Relaxed structures: Cmcm SnSe(010) on Fd-3m ZnFe2O4(100)

2 cells of SnSe(010) on 1 of ZnFe2O4(100), with [10-1] along [011]; the film is strained by −0.8% and −1.0% in the plane and +0.6% along its normal. The learned potential PET-MAD placed the film on the substrate, for up to three pairs of terminations. DFT then relaxed up to 6 Å on each side of the interface, with the rest of the substrate held and the rest of the film rigid, and the same atoms of each slab alone.

The interface (22 Fe, 44 O, 16 Se, 16 Sn and 11 Zn atoms), relaxed in r2SCAN+rVV10:
109
Lattice="5.9471 0 0 0.0505 5.9469 0 0 0 60.48" pbc="T T F"
O 2.833 0.413 7.037
O 0.044 2.355 7.418
Fe 1.44 1.313 7.506
Zn 3.919 0.043 8.502
Fe 5.912 2.979 9.216
O 1.471 4.22 9.345
O 1.556 1.571 9.435
O 4.395 4.32 9.409
O 4.347 1.673 9.535
Fe 2.866 3.001 9.634
Zn 1.523 5.821 10.471
O 5.792 2.979 11.328
Fe 4.482 1.505 11.486
O 3.14 3.012 11.506
Fe 4.521 4.459 11.482
O 3.18 5.935 11.564
O 5.84 5.939 11.559
Zn 1.432 2.974 12.501
O 4.468 1.364 13.45
O 4.503 4.583 13.45
Fe 0 0 13.533
Fe 2.974 0 13.533
O 1.495 1.364 13.617
O 1.529 4.583 13.617
Zn 4.486 2.973 14.58
O 0.123 0.004 15.543
O 2.901 5.943 15.543
Fe 1.499 1.487 15.627
Fe 1.525 4.46 15.627
O 0.148 2.977 15.711
O 2.876 2.97 15.711
Zn 4.46 0 16.674
O 1.504 1.609 17.637
O 1.52 4.338 17.637
Fe 0.025 2.973 17.721
Fe 2.999 2.973 17.721
O 4.478 1.609 17.805
O 4.494 4.338 17.805
Zn 1.487 0 18.768
O 3.122 2.977 19.731
O 5.85 2.97 19.731
Fe 4.473 1.487 19.814
Fe 4.498 4.46 19.814
O 3.096 0.004 19.898
O 5.875 5.943 19.898
Zn 1.512 2.973 20.861
O 4.468 1.364 21.824
O 4.503 4.583 21.824
Fe 0 0 21.908
Fe 2.974 0 21.908
O 1.495 1.364 21.992
O 1.529 4.583 21.992
Zn 4.486 2.973 22.955
O 0.123 0.004 23.918
O 2.901 5.943 23.918
Fe 1.499 1.487 24.002
Fe 1.525 4.46 24.002
O 0.148 2.977 24.086
O 2.876 2.97 24.086
Zn 4.464 0.069 25.018
O 1.529 1.622 26.015
O 1.523 4.312 26.002
Fe 0.036 2.934 26.114
Fe 3.012 2.978 26.071
O 4.481 4.36 26.091
O 4.468 1.643 26.212
Zn 1.647 5.931 27.041
Fe 4.505 4.598 27.987
O 5.899 0 28.126
O 5.812 3.069 28.116
O 3.16 0.005 28.2
O 3.11 3.086 28.179
Fe 4.317 1.53 28.29
Zn 1.472 3.215 29.252
Fe 0.464 0.325 29.908
O 4.811 1.308 30.127
O 1.035 4.622 30.512
Se 1.785 1.735 31.394
Sn 4.661 2.271 31.976
Sn 1.582 4.942 32.566
Se 4.908 5.732 32.944
Se 2.129 0.555 35.339
Se 5.197 3.087 35.303
Sn 4.856 0.308 35.604
Sn 1.771 3.066 36.031
Sn 3.87 2.228 38.629
Sn 0.922 5.202 38.629
Se 0.899 2.23 38.899
Se 3.898 5.204 38.899
Se 3.873 2.229 41.345
Se 0.924 5.203 41.345
Sn 0.897 2.227 41.616
Sn 3.896 5.201 41.616
Sn 2.371 0.741 44.53
Sn 5.369 3.715 44.53
Se 5.347 0.743 44.801
Se 2.399 3.717 44.801
Se 2.373 0.743 47.247
Se 5.372 3.716 47.247
Sn 5.344 0.741 47.518
Sn 2.396 3.714 47.518
Sn 3.574 2.029 50.467
Sn 0.626 5.003 50.467
Se 0.778 2.164 50.739
Se 3.777 5.137 50.739
Se 3.759 2.176 53.172
Se 0.81 5.15 53.172
Sn 0.64 2.066 53.451
Sn 3.639 5.039 53.451

The strained slab of Cmcm SnSe(010) alone (16 Se and 16 Sn atoms), relaxed in r2SCAN+rVV10:
32
Lattice="5.9471 0 0 0.0505 5.9469 0 0 0 34.56" pbc="T T F"
Sn 2.229 0.481 6.923
Sn 5.23 3.485 6.924
Se 5.355 0.59 7.196
Se 2.403 3.614 7.196
Se 2.374 0.622 9.627
Se 5.369 3.569 9.626
Sn 5.188 0.475 9.903
Sn 2.233 3.43 9.906
Sn 3.871 2.265 12.836
Sn 0.922 5.238 12.836
Se 0.9 2.267 13.106
Se 3.899 5.24 13.106
Se 3.873 2.266 15.553
Se 0.925 5.239 15.553
Sn 0.897 2.264 15.823
Sn 3.896 5.237 15.823
Sn 2.371 0.778 18.737
Sn 5.37 3.752 18.737
Se 5.347 0.78 19.008
Se 2.399 3.753 19.008
Se 2.374 0.779 21.454
Se 5.373 3.752 21.454
Sn 5.345 0.777 21.725
Sn 2.397 3.751 21.725
Sn 3.575 2.066 24.674
Sn 0.626 5.039 24.674
Se 0.779 2.2 24.946
Se 3.778 5.174 24.946
Se 3.759 2.213 27.379
Se 0.811 5.186 27.379
Sn 0.641 2.102 27.659
Sn 3.64 5.076 27.659

The interface (22 Fe, 44 O, 16 Se, 16 Sn and 11 Zn atoms), relaxed in r2SCAN+rVV10:
109
Lattice="5.9471 0 0 0.0505 5.9469 0 0 0 60.48" pbc="T T F"
O 5.778 0.849 7.183
O 3 5.7 7.197
Fe 1.456 0.475 7.552
Zn 4.453 0.049 8.24
O 1.553 1.63 9.277
O 1.465 4.218 9.337
O 4.504 4.283 9.444
O 4.436 1.71 9.509
Fe 0.049 2.93 9.481
Fe 2.948 3.03 9.515
Zn 1.542 5.878 10.447
O 3.144 3.003 11.439
O 5.821 2.955 11.423
O 3.123 0.002 11.549
Fe 4.457 1.495 11.478
Fe 4.516 4.465 11.462
O 5.849 5.944 11.546
Zn 1.504 2.974 12.521
O 4.468 1.364 13.442
O 4.503 4.583 13.442
Fe 0 0 13.526
Fe 2.974 0 13.526
O 1.495 1.364 13.61
O 1.529 4.583 13.61
Zn 4.486 2.973 14.573
O 0.123 0.004 15.536
O 2.901 5.943 15.536
Fe 1.499 1.487 15.62
Fe 1.525 4.46 15.62
O 0.148 2.977 15.704
O 2.876 2.97 15.704
Zn 4.46 0 16.667
O 1.504 1.609 17.63
O 1.52 4.338 17.63
Fe 0.025 2.973 17.714
Fe 2.999 2.973 17.714
O 4.478 1.609 17.797
O 4.494 4.338 17.797
Zn 1.487 0 18.76
O 3.122 2.977 19.723
O 5.85 2.97 19.723
Fe 4.473 1.487 19.807
Fe 4.498 4.46 19.807
O 3.096 0.004 19.891
O 5.875 5.943 19.891
Zn 1.512 2.973 20.854
O 4.468 1.364 21.817
O 4.503 4.583 21.817
Fe 0 0 21.901
Fe 2.974 0 21.901
O 1.495 1.364 21.985
O 1.529 4.583 21.985
Zn 4.486 2.973 22.948
O 0.123 0.004 23.911
O 2.901 5.943 23.911
Fe 1.499 1.487 23.995
Fe 1.525 4.46 23.995
O 0.148 2.977 24.078
O 2.876 2.97 24.078
Zn 4.461 0.01 24.99
O 1.499 4.343 26.038
O 1.504 1.599 26.053
O 4.502 1.604 26.123
Fe 0.035 2.957 26.088
Fe 3.009 2.967 26.09
O 4.512 4.373 26.149
Zn 1.556 5.931 27.169
Fe 4.389 1.459 28.094
O 3.174 3.048 28.118
O 5.747 2.966 28.128
Fe 4.472 4.562 28.073
O 3.168 0.018 28.26
O 5.936 5.896 28.516
Zn 1.481 2.992 29.03
Fe 0.935 5.945 30.211
O 1.608 1.645 30.431
O 1.651 4.298 30.457
Sn 1.878 2.945 32.1
Sn 4.947 5.732 32.39
Se 4.998 2.967 32.48
Se 2.333 0.007 32.953
Se 5.415 5.922 35.015
Sn 5.059 2.843 35.267
Se 2.35 2.974 35.438
Sn 2.277 5.706 35.629
Sn 1.05 1.573 38.452
Sn 4.048 4.547 38.452
Se 4.026 1.575 38.722
Se 1.077 4.549 38.722
Se 1.052 1.574 41.169
Se 4.051 4.548 41.169
Sn 4.023 1.572 41.44
Sn 1.075 4.546 41.44
Sn 5.497 0.086 44.353
Sn 2.549 3.06 44.353
Se 2.526 0.089 44.624
Se 5.525 3.062 44.624
Se 5.5 0.088 47.07
Se 2.552 3.061 47.07
Sn 2.524 0.086 47.341
Sn 5.523 3.059 47.341
Sn 0.754 1.374 50.291
Sn 3.753 4.348 50.291
Se 3.905 1.509 50.562
Se 0.957 4.482 50.562
Se 0.938 1.521 52.995
Se 3.937 4.495 52.995
Sn 3.767 1.411 53.275
Sn 0.819 4.384 53.275

The slab of Fd-3m ZnFe2O4(100) alone (22 Fe, 44 O and 11 Zn atoms), relaxed in r2SCAN+rVV10:
77
Lattice="5.9471 0 0 0.0505 5.9469 0 0 0 38.4" pbc="T T F"
O 5.778 0.849 7.621
O 3 5.7 7.636
Fe 1.456 0.475 7.99
Zn 4.453 0.049 8.678
O 1.553 1.63 9.715
O 1.465 4.218 9.775
O 4.436 1.71 9.948
Fe 0.049 2.93 9.919
O 4.504 4.283 9.882
Fe 2.948 3.03 9.953
Zn 1.542 5.878 10.885
Fe 4.457 1.495 11.916
O 3.144 3.003 11.877
O 5.821 2.955 11.861
Fe 4.516 4.465 11.9
O 3.123 0.002 11.987
O 5.849 5.944 11.984
Zn 1.504 2.974 12.96
O 4.468 1.364 13.881
O 4.503 4.583 13.881
Fe 0 0 13.964
Fe 2.974 0 13.964
O 1.495 1.364 14.048
O 1.529 4.583 14.048
Zn 4.486 2.973 15.011
O 0.123 0.004 15.974
O 2.901 5.943 15.974
Fe 1.499 1.487 16.058
O 0.148 2.977 16.142
O 2.876 2.97 16.142
Fe 1.525 4.46 16.058
Zn 4.46 0 17.105
O 1.504 1.609 18.068
O 1.52 4.338 18.068
O 4.478 1.609 18.236
Fe 0.025 2.973 18.152
Fe 2.999 2.973 18.152
O 4.494 4.338 18.236
Zn 1.487 0 19.199
Fe 4.473 1.487 20.245
O 3.122 2.977 20.162
O 5.85 2.97 20.162
Fe 4.498 4.46 20.245
O 3.096 0.004 20.329
O 5.875 5.943 20.329
Zn 1.512 2.973 21.292
Fe 0 0 22.339
Fe 2.974 0 22.339
O 4.468 1.364 22.255
O 4.503 4.583 22.255
O 1.495 1.364 22.423
O 1.529 4.583 22.423
Zn 4.486 2.973 23.386
O 0.123 0.004 24.349
O 2.901 5.943 24.349
Fe 1.499 1.487 24.433
Fe 1.525 4.46 24.433
O 0.148 2.977 24.517
O 2.876 2.97 24.517
Zn 4.46 0.006 25.439
O 1.5 4.319 26.444
O 1.502 1.626 26.454
O 4.479 1.592 26.601
Fe 3.001 2.967 26.577
Fe 5.963 2.972 26.559
O 4.482 4.366 26.607
Zn 1.512 5.939 27.436
Fe 4.458 1.485 28.574
O 3.144 3.022 28.614
O 5.786 2.984 28.58
Fe 4.485 4.553 28.556
O 3.048 0.011 28.771
O 5.892 5.928 28.758
Zn 1.495 3.017 29.809
Fe 1.477 0.064 30.076
O 1.334 1.536 30.936
O 1.515 4.521 30.91
